Relaxed surfaces of Cs3Hf12N16 (P321)

Miller indices refer to the conventional cell with roughly a = 6.5 Å, c = 12.6 Å. A slab's termination, or an adsorbate's site, needn't be the most stable one. Unless it was free, the lattice is the bulk crystal's, which may come from another functional.

A (10-12) slab (9 Cs, 36 Hf and 48 N atoms), relaxed in r2SCAN+rVV10 with the first 31 atoms held:
93
Lattice="6.4639 0 0 0 16.8578 0 0 0 28.0487" pbc="T T F"
Hf 0 14.544 12.375
Hf 3.234 14.557 12.383
N 1.609 13.242 12.483
N 4.841 13.259 12.464
N 1.618 16.284 12.67
N 4.845 16.284 12.671
Hf 3.232 0.993 12.817
Hf 6.463 0.993 12.817
Cs 2.052 9.422 12.817
N 1.618 2.56 12.963
N 4.845 2.561 12.963
N 1.609 5.602 13.15
N 4.841 5.585 13.169
Hf 0 4.3 13.259
Hf 3.234 4.287 13.25
Cs 5.438 8.242 14.145
N 0 11.372 14.549
Hf 1.612 12.697 14.477
Hf 4.849 12.694 14.48
N 3.246 11.392 14.566
N 0.001 14.422 14.767
N 3.232 14.424 14.764
Hf 1.617 15.993 14.909
Hf 4.849 15.992 14.91
N 0 0.703 15.055
N 3.233 0.705 15.052
Hf 1.617 2.432 15.338
Hf 4.844 2.429 15.342
N 0.015 3.735 15.252
N 3.232 3.755 15.27
Cs 2.206 6.885 15.674
Cs 6.425 14.747 7.287
N 1.592 0.219 8.265
N 4.867 0.22 8.267
Hf 3.229 1.485 8.443
Hf 6.462 1.535 8.478
N 1.617 3.168 8.538
N 4.842 3.17 8.535
Hf 3.231 4.711 8.803
Hf 6.46 4.722 8.805
N 1.608 6.142 8.841
N 4.849 6.127 8.862
N 4.815 9.212 8.859
N 1.602 9.243 9
Hf 3.21 8.053 9.084
Hf 6.447 8.064 9.073
Cs 2.881 11.88 9.107
N 6.463 15.092 10.34
Hf 1.623 16.361 10.273
Hf 4.837 16.361 10.274
N 3.23 15.098 10.371
N 3.23 1.263 10.557
N 6.463 1.266 10.578
Hf 1.62 2.842 10.794
Hf 4.842 2.84 10.794
N 0 4.438 10.876
N 3.228 4.433 10.874
Cs 5.976 11.046 10.967
N 3.234 7.474 11.078
N 6.455 7.517 11.094
Hf 1.601 6.229 11.187
Hf 4.844 6.236 11.184
Hf 3.232 10.773 16.536
Hf 6.454 10.784 16.541
N 1.601 9.52 16.673
N 4.835 9.487 16.709
N 4.848 12.544 16.85
N 1.611 12.553 16.852
Hf 0.006 14.158 16.938
Hf 3.224 14.156 16.937
N 4.845 15.732 17.146
N 1.616 15.737 17.167
N 1.614 1.888 17.349
N 4.849 1.912 17.385
Hf 0.01 0.632 17.452
Hf 3.221 0.633 17.453
Cs 5.115 5.269 17.515
Hf 4.84 8.97 18.711
Hf 1.604 9.055 18.696
N 3.193 7.823 18.932
N 3.226 10.864 18.905
N 6.463 10.87 18.893
Hf 1.613 12.319 18.932
Hf 4.845 12.293 18.927
N 0.028 7.83 18.998
N -0.001 13.83 19.205
N 3.228 13.833 19.204
Hf 4.846 15.457 19.244
Hf 1.615 15.516 19.28
N 3.254 16.784 19.465
N 6.439 16.782 19.465
Cs 1.699 5.702 19.982
Cs 4.843 2.173 20.469

A (11-21) slab (12 Cs, 48 Hf and 64 N atoms), relaxed in r2SCAN+rVV10 with the first 43 atoms held:
124
Lattice="11.1958 0 0 5.5979 13.0109 0 0 0 28.5803" pbc="T T F"
N 5.598 1.723 12.286
N 11.196 1.745 12.307
Hf 4.668 8.367 12.323
Hf 10.262 8.368 12.318
Hf 3.735 2.636 12.523
Hf 9.33 2.622 12.517
N 8.409 9.257 12.542
N 13.982 9.257 12.543
N 1.866 4.072 12.889
N 7.461 4.072 12.889
Hf 5.598 5.301 13.204
Hf 11.196 5.302 13.203
N 3.735 6.53 13.52
N 9.33 6.531 13.519
Cs 11.196 11.698 13.626
Cs 7.375 11.66 13.776
Cs 15.017 11.66 13.776
N 2.812 1.349 13.851
N 8.384 1.349 13.851
Hf 7.461 7.965 13.89
Hf 13.062 7.98 13.891
Hf 6.532 2.236 14.083
Hf 12.125 2.235 14.087
N 11.196 8.85 14.129
N 5.598 8.879 14.122
N 4.666 3.672 14.451
N 10.265 3.67 14.456
Hf 2.798 4.9 14.77
Hf 8.398 4.9 14.77
N 6.53 6.13 15.082
N 12.127 6.128 15.087
N 5.598 0.943 15.438
N 11.196 0.92 15.417
Hf 4.664 7.565 15.449
Hf 10.266 7.564 15.454
Hf 3.732 1.819 15.648
Hf 9.332 1.834 15.654
N 8.384 8.454 15.673
N 14.007 8.454 15.673
N 1.863 3.269 16.02
N 7.464 3.269 16.019
Hf 5.598 4.499 16.333
Hf 11.196 4.498 16.335
N 4.344 5.311 8.432
N 9.937 5.341 8.422
Cs 12.998 12.95 8.604
Hf 13.88 6.425 8.75
Hf 8.273 6.432 8.751
N 6.487 7.646 9.002
N 12.112 7.657 8.995
N 5.491 2.368 9.256
N 11.113 2.496 9.25
Hf 4.754 9.022 9.315
Hf 10.346 8.99 9.301
N 8.597 9.93 9.278
N 14.23 10.047 9.321
Hf 3.886 3.471 9.451
Hf 9.476 3.51 9.465
N 7.435 4.972 9.87
N 13.039 4.984 9.875
Hf 5.539 6.038 9.944
Hf 11.141 6.053 9.938
Cs 16.448 12.713 10.107
Cs 9.613 12.642 10.287
N 3.716 7.387 10.356
N 9.321 7.362 10.374
Hf 7.557 8.897 10.638
Hf 13.157 8.959 10.626
N 2.815 2.216 10.707
N 8.428 2.151 10.67
Hf 6.535 2.925 10.858
Hf 12.139 3 10.866
N 11.191 9.693 10.926
N 5.612 9.672 10.955
N 4.637 4.463 11.304
N 10.221 4.472 11.312
Hf 2.721 5.706 11.74
Hf 8.329 5.696 11.737
N 6.499 6.878 11.996
N 12.098 6.876 11.99
N 3.738 5.7 16.578
N 9.335 5.694 16.587
Cs 5.227 10.872 16.946
N 2.795 0.523 16.996
N 8.413 0.515 17
Hf 7.472 7.171 16.997
Hf 13.067 7.153 17.004
Cs 12.648 10.816 16.953
Hf 0.936 1.366 17.203
Hf 6.524 1.389 17.197
N 5.622 8.02 17.241
N 11.211 8.044 17.27
N 4.666 2.89 17.563
N 10.252 2.886 17.564
Cs 9.116 10.588 17.794
Hf 2.789 4.018 17.911
Hf 8.362 4.017 17.944
N 6.566 5.318 18.218
N 12.179 5.335 18.208
N 5.613 0.16 18.654
N 11.221 0.213 18.727
Hf 4.744 6.82 18.721
Hf 3.686 1.042 18.82
Hf 9.255 0.985 18.832
Hf 10.357 6.816 18.764
N 14 7.65 18.868
N 8.43 7.671 18.864
N 7.382 2.431 19.039
N 1.792 2.453 19.008
Hf 11.08 3.774 19.338
Hf 5.457 3.78 19.404
N 3.758 4.936 19.542
N 9.361 4.932 19.581
Hf 13.166 6.195 19.935
Hf 7.516 6.262 19.926
Hf 6.586 0.914 20.225
N 13.858 12.917 20.201
N 8.317 12.997 20.225
Hf 1.046 0.985 20.264
N 5.81 7.158 20.376
N 11.421 7.027 20.485
Cs 6.516 9.965 20.529
Cs 12.624 9.894 20.574
Cs 10.197 5.32 22.656

A (11-21) slab (12 Cs, 48 Hf and 64 N atoms), relaxed in r2SCAN+rVV10 with the first 48 atoms held:
124
Lattice="11.1958 0 0 5.5979 13.0109 0 0 0 28.5723" pbc="T T F"
Hf 5.598 5.301 12.238
Hf 11.196 5.302 12.237
N 3.735 6.53 12.554
N 9.33 6.531 12.553
Cs 11.196 11.698 12.66
Cs 7.375 11.66 12.81
Cs 15.017 11.66 12.81
N 2.812 1.349 12.886
N 8.384 1.349 12.885
Hf 7.461 7.965 12.924
Hf 13.062 7.98 12.925
Hf 6.532 2.236 13.117
Hf 12.125 2.235 13.121
N 11.196 8.85 13.163
N 5.598 8.879 13.156
N 4.666 3.672 13.486
N 10.265 3.67 13.491
Hf 2.798 4.9 13.804
Hf 8.398 4.9 13.804
N 6.53 6.13 14.116
N 12.127 6.128 14.121
N 5.598 0.943 14.472
N 11.196 0.92 14.451
Hf 4.664 7.565 14.483
Hf 10.266 7.564 14.488
Hf 3.732 1.819 14.682
Hf 9.332 1.834 14.688
N 8.384 8.454 14.707
N 14.007 8.454 14.707
N 1.863 3.269 15.054
N 7.464 3.269 15.054
Hf 5.598 4.499 15.368
Hf 11.196 4.498 15.369
N 3.732 5.728 15.684
N 9.333 5.727 15.685
Cs 5.598 10.896 15.791
Cs 9.419 10.857 15.941
Cs 12.973 10.857 15.941
N 2.786 0.547 16.016
N 8.409 0.547 16.016
Hf 7.464 7.177 16.056
Hf 13.059 7.162 16.054
Hf 0.934 1.434 16.248
Hf 6.527 1.432 16.252
N 5.598 8.047 16.294
N 11.196 8.076 16.286
N 4.667 2.867 16.621
N 10.264 2.869 16.616
Cs 12.789 12.663 7.867
N 10.98 2.679 8.224
N 5.348 2.502 8.255
Hf 10.176 8.822 8.312
Hf 4.607 8.897 8.349
N 8.471 9.773 8.301
N 14.113 9.902 8.355
Hf 3.663 3.493 8.618
Hf 9.239 3.512 8.622
N 7.438 4.841 9.015
N 13.06 4.87 9.013
Cs 16.398 12.725 9.006
Hf 5.763 6.02 9.176
Hf 11.364 6.02 9.185
Cs 9.373 12.496 9.36
N 9.424 7.332 9.54
N 3.824 7.377 9.526
N 8.378 2.099 9.704
Hf 7.512 8.765 9.728
Hf 13.115 8.829 9.726
N 2.751 2.177 9.759
Hf 6.428 2.94 9.866
Hf 12.04 3.026 9.883
N 5.583 9.639 9.922
N 11.151 9.635 9.862
N 4.632 4.463 10.341
N 10.213 4.468 10.355
Hf 2.847 5.785 10.611
Hf 8.431 5.751 10.633
N 6.527 6.887 10.994
N 12.131 6.894 10.981
N 11.175 1.733 11.341
N 5.563 1.735 11.352
Hf 4.671 8.416 11.37
Hf 10.262 8.409 11.357
Hf 3.727 2.636 11.59
Hf 9.317 2.59 11.566
N 8.406 9.249 11.551
N 13.979 9.25 11.56
N 1.849 4.11 11.988
N 7.454 4.097 11.99
Hf 2.868 4.081 16.842
Hf 8.466 4.083 16.839
N 6.566 5.335 17.268
N 12.155 5.344 17.267
N 5.572 0.071 17.614
N 11.195 0.108 17.655
Hf 4.654 6.824 17.723
Hf 10.255 6.84 17.723
Hf 3.648 0.91 17.941
Hf 9.248 0.863 17.938
N 13.978 7.639 17.881
N 8.378 7.659 17.893
N 1.877 2.418 18.217
N 7.476 2.39 18.221
Hf 5.65 3.722 18.622
Hf 11.244 3.735 18.625
N 3.765 4.838 18.71
N 9.355 4.84 18.711
Cs 6.902 9.954 19.002
Hf 7.31 6.27 19.1
Hf 12.908 6.286 19.092
Hf 6.46 0.738 19.233
N 13.758 12.688 19.17
N 8.2 12.767 19.214
Hf 0.88 0.786 19.265
N 5.69 7.358 19.348
N 11.298 7.367 19.341
Cs 10.649 10.145 19.522
N 4.691 2.123 19.575
N 10.279 2.127 19.586
Hf 2.918 3.386 19.826
Hf 8.512 3.37 19.819
Cs 14.499 9.791 19.95
N 6.845 4.467 20.142
N 12.446 4.476 20.143

A (10-11) slab (12 Cs, 48 Hf and 64 N atoms), relaxed in r2SCAN+rVV10 with the first 42 atoms held:
124
Lattice="6.4639 0 0 0 27.5808 0 0 0 26.614" pbc="T T F"
Cs 5.438 12.239 11.683
Cs 2.206 26.03 11.683
N 1.609 1.277 11.807
N 4.841 1.266 11.83
N 1.609 15.057 11.83
N 4.841 15.067 11.807
N 0 9.135 12.248
N 3.246 9.11 12.238
N 0.015 22.901 12.238
N 3.232 22.925 12.248
Hf 1.612 7.894 12.719
Hf 4.849 7.895 12.715
Hf 1.617 21.686 12.715
Hf 4.844 21.684 12.719
N 0.001 6.162 12.967
N 3.232 6.161 12.969
N 0 19.952 12.969
N 3.233 19.953 12.967
Hf 1.617 4.622 13.308
Hf 4.849 4.623 13.306
Cs 2.052 11.518 13.307
Hf 1.617 18.414 13.306
Hf 4.849 18.413 13.308
Cs 5.284 25.308 13.307
N 0 3.084 13.644
N 3.233 3.083 13.647
N 0.001 16.874 13.647
N 3.232 16.875 13.644
Hf 1.617 1.35 13.899
Hf 4.844 1.352 13.895
Hf 1.612 15.142 13.895
Hf 4.849 15.141 13.899
N 0.015 0.135 14.376
N 3.232 0.111 14.366
N 0 13.901 14.366
N 3.246 13.926 14.376
N 1.609 7.979 14.784
N 4.841 7.969 14.807
N 1.609 21.76 14.807
N 4.841 21.77 14.784
Cs 5.438 10.797 14.931
Cs 2.206 24.587 14.931
Cs 2.008 0.038 8.045
Hf 1.622 6.616 8.32
Hf 4.842 20.439 8.312
N 0.164 5.301 8.626
N 3.08 5.303 8.626
N 3.388 19.128 8.637
N 6.306 19.132 8.642
Hf 4.859 3.792 8.993
Cs 2.239 13.062 8.955
Hf 4.848 17.471 9.044
Hf 1.616 17.62 8.993
Hf 1.619 3.687 9.066
N 3.287 2.449 9.219
N 6.43 2.45 9.219
N 0.062 16.314 9.253
N 3.17 16.31 9.256
Cs 5.324 26.864 9.539
N 4.84 10.227 9.681
N 1.593 24.106 9.675
N 1.609 10.327 9.871
N 4.823 24.169 9.942
Hf 3.232 9.205 10.173
Hf 6.458 9.194 10.163
Hf 3.211 23.016 10.158
Hf 6.451 23.034 10.17
N 1.617 7.218 10.346
N 4.848 21.039 10.343
N 4.854 7.221 10.566
N 1.621 21.045 10.564
Hf 0.067 19.686 10.739
Hf 3.168 19.681 10.742
Hf 3.305 5.868 10.755
Hf 6.399 5.869 10.754
N 1.62 4.189 11.093
N 4.852 4.209 11.077
N 1.616 18.029 11.094
N 4.847 17.999 11.098
Hf 0.002 16.208 11.335
Hf 3.223 16.211 11.346
Hf 3.238 2.444 11.371
Hf 6.457 2.451 11.378
Hf 0.006 6.802 15.243
Hf 3.225 6.795 15.236
Hf 3.234 20.619 15.279
Hf 6.455 20.616 15.268
N 1.62 5.037 15.537
N 4.852 5.057 15.521
N 1.615 18.828 15.516
N 4.848 18.797 15.52
Hf 0.073 3.378 15.859
Hf 3.167 3.376 15.86
Hf 3.299 17.141 15.875
Hf 6.4 17.146 15.872
N 1.622 2.024 16.048
N 4.853 15.782 16.05
N 4.849 2.027 16.268
N 1.616 15.788 16.271
Hf 0 0.04 16.441
Hf 3.219 13.792 16.444
Hf 3.226 0.052 16.451
Hf 6.443 13.81 16.456
N 1.591 12.658 16.672
N 4.841 26.5 16.743
N 4.825 12.721 16.939
N 1.608 26.599 16.932
Cs 2.093 9.962 17.075
N 0.055 6.797 17.395
N 3.198 6.796 17.395
N 3.294 20.513 17.361
N 6.402 20.517 17.358
Hf 4.851 5.558 17.548
Hf 1.627 5.454 17.621
Hf 4.848 19.206 17.621
Hf 1.616 19.355 17.57
Cs 5.471 23.765 17.659
N 3.396 3.945 17.988
N 6.312 3.943 17.988
N 0.156 17.699 17.977
N 3.074 17.694 17.972
Hf 4.854 2.63 18.294
Hf 1.61 16.388 18.302
Cs 5.24 9.207 18.569

A (11-20) slab (12 Cs, 48 Hf and 64 N atoms), relaxed in r2SCAN+rVV10 with the first 45 atoms held:
124
Lattice="11.1958 0 0 0 12.6031 0 0 0 29.4623" pbc="T T F"
N 0 2.608 12.602
N 5.598 2.634 12.617
Hf 3.732 3.536 12.602
Hf 9.332 3.551 12.605
N 1.863 5.033 12.603
N 7.464 5.032 12.602
Hf 0 6.302 12.602
Hf 5.598 6.302 12.601
N 3.732 7.571 12.602
N 9.333 7.57 12.603
Hf 1.863 9.052 12.605
Hf 7.464 9.067 12.602
N 0 9.995 12.602
N 5.598 9.969 12.617
N 2.786 2.634 14.211
N 8.409 2.634 14.211
Hf 0.934 3.551 14.215
Hf 6.527 3.551 14.219
N 4.667 5.033 14.221
N 10.264 5.033 14.215
Hf 2.8 6.302 14.219
Hf 8.396 6.302 14.219
N 0.932 7.57 14.215
N 6.529 7.57 14.221
Hf 4.668 9.052 14.219
Hf 10.262 9.052 14.215
N 2.786 9.969 14.211
N 8.409 9.969 14.211
Cs 0 0 14.654
Cs 3.821 0 14.808
Cs 7.375 0 14.808
N 0 2.634 15.849
N 5.598 2.608 15.834
Hf 9.33 3.536 15.834
Hf 3.735 3.551 15.837
N 1.866 5.032 15.834
N 7.461 5.033 15.835
Hf 0 6.302 15.833
Hf 5.598 6.302 15.834
N 3.735 7.57 15.835
N 9.33 7.571 15.834
Hf 1.866 9.067 15.834
Hf 7.461 9.052 15.837
N 0 9.969 15.849
N 5.598 9.995 15.834
Cs 0 0 7.8
N 5.358 2.793 9.299
N 5.838 9.811 9.299
N 10.901 2.555 9.4
Hf 0 6.302 9.362
N 0.295 10.049 9.4
Hf 3.608 3.655 9.516
Hf 9.272 3.703 9.497
Hf 1.924 8.9 9.497
Hf 7.588 8.948 9.516
N 1.758 5.058 9.567
N 7.384 5.119 9.579
Hf 5.598 6.302 9.584
N 3.812 7.485 9.579
N 9.438 7.545 9.567
Cs 5.598 0 10.445
Hf 0.811 3.439 10.839
Hf 6.428 3.514 10.84
Hf 4.768 9.089 10.84
Hf 10.385 9.164 10.839
N 2.761 2.609 10.935
N 8.344 2.7 10.935
Hf 2.768 6.282 10.933
Hf 8.428 6.321 10.933
N 2.852 9.903 10.935
N 8.435 9.994 10.935
N 4.586 4.983 10.967
N 10.246 5.004 10.999
N 0.95 7.6 10.999
N 6.609 7.62 10.967
Cs 9.405 0.103 11.378
Cs 1.791 12.5 11.378
N 2.765 2.672 17.446
N 8.343 2.659 17.442
Hf 0.897 3.541 17.42
Hf 6.5 3.545 17.418
N 4.66 5.094 17.367
N 10.259 5.091 17.369
Hf 2.797 6.303 17.437
Hf 8.399 6.3 17.437
N 0.936 7.512 17.369
N 6.536 7.509 17.367
Hf 4.695 9.058 17.418
Hf 10.298 9.062 17.42
N 2.853 9.944 17.442
N 8.431 9.931 17.446
Cs 5.598 0 18.039
Cs 1.795 0.067 18.551
Cs 9.4 12.536 18.551
N 5.481 2.635 19.088
N 11.084 2.574 19.07
N 1.759 4.926 19.146
N 7.364 4.932 19.142
Hf 0 6.302 19.089
Hf 5.598 6.302 19.089
N 3.832 7.671 19.142
N 9.437 7.677 19.146
N 0.112 10.029 19.07
N 5.715 9.969 19.088
Hf 3.549 3.441 19.245
Hf 9.142 3.438 19.244
Hf 2.054 9.165 19.244
Hf 7.647 9.162 19.245
N 10.161 5.046 20.449
Hf 2.794 6.302 20.418
Hf 8.402 6.301 20.418
N 1.034 7.557 20.449
Hf 0.744 3.571 20.507
Hf 6.351 3.602 20.523
N 4.554 5.066 20.463
N 6.642 7.537 20.463
Hf 4.844 9.001 20.523
Hf 10.452 9.032 20.507
N 2.463 2.558 20.685
N 8.069 2.588 20.709
N 3.127 10.015 20.709
N 8.733 10.045 20.685
Cs 2.997 0.033 22.179
Cs 8.199 12.57 22.179
